Relaxed structures: amorphous Y51Zr49 oxide

A learned potential made each cell by melting and quenching, and DFT then relaxed it at 0 K.

A cell of the glass, with its volume free (O61Y18Zr17), relaxed in r2SCAN+rVV10:
96
Lattice="10.7612 0 0 0 10.7612 0 0 0 10.7612" pbc="T T T"
O 8.401 5.484 0.12
O 5.764 6.588 0.079
O 6.641 0.843 0.242
O 0.947 2.969 0.162
O 8.773 10.168 0.197
Zr 10.36 0.61 0.343
O 9.105 2.256 0.367
O 6.257 3.786 0.393
Zr 10.017 4.123 0.453
Y 3.602 6.189 0.776
Y 2.741 9.636 1.213
O 3.974 1.32 1.333
O 0.431 5.484 1.373
Zr 0.043 7.566 1.509
Zr 6.799 5.554 1.555
O 8.726 7.956 1.595
Y 6.853 9.715 1.554
O 0.421 9.613 1.701
Y 7.383 2.357 1.827
Y 2.195 2.385 1.975
O 2.176 7.462 1.96
O 3.113 4.441 2.159
O 0.012 1.499 2.344
O 4.652 9.242 2.287
O 9.135 3.877 2.407
O 5.008 6.247 2.625
O 6.536 0.674 2.937
O 6.243 3.975 2.971
O 2.292 0.164 3.111
O 7.629 6.196 3.24
Y 1.511 5.629 3.376
O 9.057 10.317 3.439
O 10.754 7.108 3.548
Y 4.431 0.479 3.562
Zr 0.361 10.512 3.604
Zr 4.451 4.369 3.782
O 6.712 8.975 3.788
Zr 10.053 2.787 3.901
O 1.223 3.513 3.912
Y 8.768 7.925 3.949
Zr 5.095 7.827 3.967
O 3.577 2.519 4.123
O 8.114 2.291 4.325
Zr 7.622 0.207 4.728
O 3.345 6.078 4.733
Y 7.563 4.685 4.805
O 0.199 1.288 5.077
O 3.99 9.2 5.108
O 0.353 9.265 5.171
O 5.734 0.869 5.542
O 6.002 6.774 5.517
O 5.512 3.984 5.571
Zr 2.006 2.412 5.698
O 10.035 3.973 5.707
O 8.705 6.484 5.716
O 8.261 9.16 5.771
Y 2.078 8.14 5.909
O 2.984 0.764 6.436
O 8.28 0.933 6.63
O 2.597 3.977 6.74
Y 4.352 5.482 6.941
Zr 7.364 7.626 6.943
Zr 4.678 10.409 6.854
Zr 6.363 2.501 7.031
O 7.813 4.051 7.023
O 0.756 6.642 7.027
Y 9.943 10.017 7.005
Zr 9.901 5.537 7.076
O 5.871 8.93 7.394
O 3.445 7.466 7.548
O 0.96 1.957 7.568
Y 9.525 2.479 7.651
O 1.218 9.378 7.75
O 5.793 0.864 8.208
O 5.94 6.496 8.22
O 5.27 3.676 8.28
O 8.521 6.475 8.293
O 8.42 9.144 8.329
Zr 2.082 0.411 8.538
O 3.792 10.028 8.658
O 7.608 2.377 8.842
O 10.306 4.313 8.814
Y 1.821 3.691 8.923
O 9.814 0.644 8.96
Y 1.687 7.439 8.972
Y 7.064 4.758 9.163
Zr 4.981 8.125 9.156
Zr 7.673 0.242 9.297
O 3.099 2.007 9.256
O 2.726 5.527 9.6
Y 8.514 7.835 10.112
O 6.473 9.123 10.106
Y 5.039 2.083 10.165
O 10.69 7.649 10.246
O 3.33 8.121 10.386
O 1.486 0.075 10.45

A cell of the glass, with its volume free (O61Y18Zr17), relaxed in r2SCAN+rVV10:
96
Lattice="10.8205 0 0 0 10.8205 0 0 0 10.8205" pbc="T T T"
O 5.67 0.847 0.105
Y 6.837 7.998 0.103
O 0.17 0.143 0.179
O 1.79 3.251 0.334
O 4.765 8.728 0.4
O 2.135 8.313 0.504
O 2.959 0.044 0.803
O 0.251 5.493 0.789
O 5.727 6.201 0.933
O 8.512 6.576 0.851
Zr 6.984 2.144 1.014
O 7.496 4.094 0.977
Zr 3.725 7.032 1.033
O 10.196 8.771 1.033
O 5.138 3.277 1.087
Zr 1.245 9.968 1.588
Zr 10.344 7 1.944
Y 8.758 10.22 2.037
O 10.476 2.815 2.113
Zr 1.123 4.129 2.149
O 2.909 5.41 2.17
O 6.895 8.852 2.3
Y 4.58 9.965 2.332
Zr 7.54 5.46 2.434
O 7.727 1.36 2.698
O 3.725 7.904 2.898
O 10.676 0.034 2.969
Y 4.308 3.796 3.042
O 0.9 8.215 3.046
O 4.628 1.406 3.2
O 5.758 5.404 3.349
O 0.492 5.638 3.364
O 8.838 7.037 3.38
O 2.506 10.587 3.381
O 8.477 4.257 3.736
O 2.231 3.067 3.792
Zr 2.271 6.896 3.971
Y 9.752 2.148 4.156
Zr 7.147 8.474 4.308
O 8.416 10.018 4.299
O 5.492 9.646 4.435
Zr 3.111 1.253 4.669
Y 6.393 1.252 4.65
Y 0.833 9.752 4.718
O 3.399 5.33 4.905
O 5.412 3.297 5.023
Y 9.514 5.658 5.175
O 7.228 6.56 5.3
Zr 5.483 5.401 5.377
O 2.481 8.207 5.43
O 10.644 3.679 5.528
O 0.819 6.185 5.731
O 10.737 0.678 5.785
O 8.24 1.585 5.837
Zr 1.708 4.307 5.823
O 4.705 0.836 5.955
O 2.403 10.662 6.043
O 10.288 8.83 6.282
Zr 8.987 10.415 6.331
O 7.339 9.007 6.424
Y 4.324 9.373 6.409
O 2.482 2.486 6.464
O 5.145 7.212 6.537
O 5.196 4.722 7.225
O 8.71 5.874 7.293
Y 1.105 7.703 7.334
Y 4.643 2.569 7.444
Zr 7.221 7.235 7.451
Zr 1.381 0.831 7.611
O 2.322 5.202 7.662
O 6.557 1.752 8.137
Y 8.615 2.672 8.13
Zr 4.093 6.253 8.147
O 3.185 8.066 8.104
O 8.643 10.713 8.274
O 10.674 1.669 8.491
O 1.095 9.812 8.485
O 5.334 9.795 8.536
O 3.09 1.011 8.812
O 5.949 6.594 9.096
O 8.248 7.907 9.086
O 7.432 4.294 9.201
O 0.193 6.945 9.16
Zr 6.791 0.125 9.273
O 10.307 4.006 9.325
O 4.448 3.521 9.415
Y 9.138 5.787 9.59
Y 1.406 5.083 9.721
Y 9.975 9.379 9.658
Y 3.27 9.627 9.712
O 3.487 5.941 10.101
Zr 5.845 4.694 10.303
O 8.312 1.826 10.37
Y 10.529 2.222 10.715
Y 3.631 2 10.77
O 7.919 9.972 10.786

A cell of the glass, with its volume free (O61Y18Zr17), relaxed in r2SCAN+rVV10:
96
Lattice="11.0824 0 0 0 11.0824 0 0 0 11.0824" pbc="T T T"
O 1.391 1.653 0.1
O 9.818 3.209 0.177
O 0.641 5.707 0.387
Zr 7.751 7.446 0.376
Y 4.702 8.701 0.927
Y 0.799 7.951 1.035
O 2.939 7.429 1.276
O 9.552 7.543 1.406
O 6.355 10.282 1.433
Y 9.741 4.954 1.498
O 3.728 2.941 1.6
Y 3.096 5.303 1.556
O 3.275 10.435 1.646
O 6.458 7.409 1.917
Y 1.624 2.306 2.159
O 1.321 4.35 2.615
O 0.822 0.377 2.687
O 7.953 4.499 2.83
O 0.395 8.596 3.146
O 6.54 1.969 3.264
O 4.306 5.102 3.398
O 10.187 5.907 3.377
Zr 9.665 7.854 3.489
Y 6.681 10.876 3.531
Zr 2.647 10.714 3.587
Y 6.443 6.049 3.658
O 8.372 9.422 3.824
O 2.849 1.62 3.868
Y 4.618 2.852 3.853
O 10.214 2.894 3.907
Zr 8.044 3.062 4.199
Y 10.485 0.641 4.294
O 2.97 8.851 4.308
Zr 0.416 4.811 4.392
O 4.735 10.615 4.419
O 1.505 6.471 4.54
O 8.334 0.925 4.895
O 6.287 4.102 4.94
O 5.24 7.359 5.03
O 8.07 6.736 5.078
O 1.151 10.534 5.148
Y 3.501 6.029 5.275
Zr 1.186 8.378 5.326
O 10.272 8.211 5.464
O 1.702 4.019 5.94
Zr 4.487 9.031 5.879
O 10.294 5.221 6.017
Y 8.269 8.873 6.012
O 4.393 2.514 6.226
O 8.304 3.498 6.337
O 10.776 1.312 6.394
O 2.752 7.697 6.494
O 6.332 9.777 6.622
Zr 5.997 3.585 6.909
Zr 8.526 5.743 6.879
O 4.318 5.023 7.014
Zr 1.312 0.13 7.123
Y 8.467 1.054 7.133
Y 10.688 3.421 7.173
O 3.309 10.271 7.203
O 0.764 9.255 7.536
Zr 2.862 3.54 7.557
O 7.971 7.511 7.712
O 9.038 10.123 7.749
O 2.499 1.602 7.818
O 6.589 1.871 7.758
O 4.846 7.955 7.977
Y 4.651 0.797 8.098
O 6.886 4.987 8.196
O 9.759 5.11 8.558
Y 2.556 8.365 8.568
Zr 6.588 8.795 8.647
O 9.431 2.308 8.705
O 1.107 3.783 8.739
O 0.367 0.278 8.917
O 4.538 3.362 8.878
Y 4.838 5.901 9.071
O 2.506 6.172 9.063
Zr 10.312 9.572 9.312
O 6.192 10.641 9.253
Zr 0.551 5.695 9.505
O 0.036 7.655 9.554
Y 8.154 3.835 9.768
O 8.299 8.964 10.153
O 3.572 9.44 10.19
O 4.01 1.105 10.261
Zr 10.676 1.673 10.259
O 5.97 7.617 10.306
O 9.521 0.148 10.715
O 6.727 2.403 10.845
Y 7.329 0.201 10.919
Zr 4.783 2.878 10.911
O 0.846 9.717 10.85
O 4.578 4.929 11.037
Zr 2.495 10.951 10.981
O 8.211 5.573 11.079

A cell of the glass, with its volume free (O61Y18Zr17), relaxed in r2SCAN+rVV10:
96
Lattice="10.9997 0 0 0 10.9997 0 0 0 10.9997" pbc="T T T"
O 10.902 2.022 0.147
O 8.349 3.173 0.527
Y 2.641 8.352 0.541
Y 2.937 4.885 0.649
O 8.483 8.573 0.616
O 7.151 0.189 0.715
O 1.433 10.28 0.732
O 5.85 8.387 0.811
O 4.668 3.504 1.202
O 7.328 5.533 1.324
Y 10.544 9.068 1.483
Y 9.22 1.335 1.574
Zr 9.178 4.659 1.674
O 3.575 1.053 1.793
O 3.675 6.602 1.939
Zr 5.672 6.594 2.048
Zr 7.254 9.45 1.951
O 1.308 4.826 2.133
O 1.152 7.914 2.167
O 3.578 9.362 2.332
Zr 2.171 10.873 2.574
O 9.925 3.078 2.742
O 10.844 10.925 2.81
O 8.052 0.109 3.24
Y 4.4 2.524 3.225
O 8.98 8.675 3.157
O 6.087 8.282 3.315
O 6.807 2.521 3.404
Y 2.03 6.506 3.461
O 8.622 5.264 3.585
O 5.782 5.296 3.72
O 2.102 1.65 3.806
Y 0.867 3.47 3.761
O 3.112 4.286 4.059
O 5.17 0.077 4.157
Zr 4.349 9.179 4.281
Zr 9.645 10.317 4.369
O 2.449 10 4.46
Zr 7.3 4.075 4.587
O 0.264 5.924 4.676
Y 9.131 7.054 4.694
Zr 6.768 1.008 4.93
O 3.684 7.054 5.013
O 5.282 2.985 5.353
Zr 4.405 4.989 5.4
O 10.463 8.698 5.445
O 10.707 0.478 5.655
Y 1.829 0.644 5.731
O 8.132 10.624 5.771
O 7.975 2.522 5.919
O 0.792 3.461 6.036
O 7.672 7.686 6.156
O 6.436 4.945 6.346
O 9.124 5.411 6.422
O 4.679 9.25 6.381
Zr 0.099 5.242 6.557
O 6.104 0.733 7.007
O 3.142 1.541 7.144
O 3.304 4.989 7.08
Y 6.769 9.409 7.139
O 2.103 9.593 7.144
Zr 0.323 8.74 7.227
Y 9.38 0.902 7.327
Y 3.433 7.421 7.305
Y 6.406 2.921 7.529
O 1.215 6.898 7.482
Zr 7.521 6.25 7.626
O 5.502 6.949 7.926
Y 2.09 3.204 8.024
Y 3.882 10.679 8.066
O 9.888 7.461 8.333
O 0.109 1.835 8.491
O 10.687 10.164 8.504
O 0.22 4.62 8.552
O 8.206 10.389 8.572
O 8.208 2.007 8.829
O 7.441 4.622 8.919
O 7.467 7.882 9.073
O 5.702 10.078 9.266
O 3.663 8.449 9.389
O 2.573 0.486 9.663
O 5.674 2.162 9.65
Y 9.798 3.317 9.702
Zr 0.282 6.395 9.681
Zr 9.184 8.942 9.699
Zr 6.998 0.558 9.768
Zr 5.527 7.81 9.855
Zr 0.548 0.456 10.067
O 2.738 3.417 10.057
O 2.073 6.436 10.423
O 0.047 8.248 10.485
Y 3.853 1.795 10.843
O 5.152 6.027 10.846
Y 6.403 4.169 10.851
O 10.127 5.301 10.965
O 9.778 10.681 10.951
